Relaxed surfaces of La2Rh3Ge (R-3m)

Miller indices refer to the conventional cell with roughly a = 5.7 Å, c = 12.2 Å. A slab's termination, or an adsorbate's site, needn't be the most stable one. Unless it was free, the lattice is the bulk crystal's, which may come from another functional.

A (11-23) slab (4 Ge, 8 La and 12 Rh atoms), relaxed in RPBE with the first 12 atoms held:
24
Lattice="5.2673 0 0 -2.0705 9.5295 0 0 0 24.154" pbc="T T F"
Rh 2.162 6.343 10.182
La 4.593 1.993 11.114
Rh 2.162 3.692 11.362
Rh -1.507 8.457 11.362
Ge 1.126 8.457 11.362
La -0.269 5.391 11.611
Rh 2.162 1.042 12.543
La 2.522 6.222 13.475
Ge 1.126 3.156 13.724
Rh 3.76 3.156 13.724
Rh 0.091 7.921 13.724
La 4.998 0.09 13.972
Rh 4.248 2.097 8.222
La 1.811 1.525 8.625
La -0.885 7.365 8.647
Rh 0.503 4.283 9.143
Ge 3.185 4.328 9.076
Rh 2.29 9.024 9.102
Rh 0.092 5.2 14.975
Rh 1.812 7.319 15.942
Rh 0.29 2.426 15.993
Ge -0.873 7.322 15.996
La 2.281 0.894 16.158
La 2.942 4.499 16.424

A (11-23) slab (4 Ge, 8 La and 12 Rh atoms), relaxed in RPBE with the first 16 atoms held:
24
Lattice="5.2673 0 0 -2.0705 9.5295 0 0 0 24.154" pbc="T T F"
La 2.942 4.499 6.48
La 2.281 0.894 6.746
Rh 0.29 2.426 6.911
Ge -0.873 7.322 6.908
Rh 1.812 7.319 6.962
Rh 0.092 5.2 7.929
La 4.998 0.09 8.932
Ge 1.126 3.156 9.18
Rh 3.76 3.156 9.18
Rh 0.091 7.921 9.18
La 2.522 6.222 9.429
Rh 2.162 1.042 10.361
La -0.269 5.391 11.293
Rh 2.162 3.692 11.542
Rh -1.507 8.457 11.542
Ge 1.126 8.457 11.542
La 4.62 1.866 11.974
Rh 2.167 6.416 12.753
Rh 0.539 4.31 13.813
Ge 3.209 4.399 13.821
Rh 2.212 9.129 13.821
La -0.781 7.643 14.178
Rh 4.232 2.162 14.788
La 1.565 2.072 15.183

A (11-23) slab with O added as an adsorbate (4 Ge, 8 La, 1 O and 12 Rh atoms), relaxed in RPBE with the first 13 atoms held:
25
Lattice="5.2673 0 0 -2.0705 9.5295 0 0 0 24.154" pbc="T T F"
Rh 4.248 2.097 6.972
La 1.811 1.525 7.375
La -0.885 7.365 7.397
Ge 3.185 4.328 7.826
Rh 0.503 4.283 7.893
Rh 2.29 9.024 7.852
Rh 2.162 6.343 8.932
La 4.593 1.993 9.864
Rh 2.162 3.692 10.112
Rh -1.507 8.457 10.112
Ge 1.126 8.457 10.112
La -0.269 5.391 10.361
Rh 2.162 1.042 11.293
La 2.507 6.231 12.219
Rh 0.026 7.95 12.424
Rh 3.744 3.23 12.473
Ge 1.205 3.081 12.569
La 4.785 0.144 12.768
Rh 0.059 5.227 13.644
Rh 1.77 7.562 14.643
Rh 0.015 2.464 14.726
Ge -0.883 7.299 14.689
La 2.099 0.933 15.178
La 2.793 4.474 15.295
O 3.434 2.497 16.048
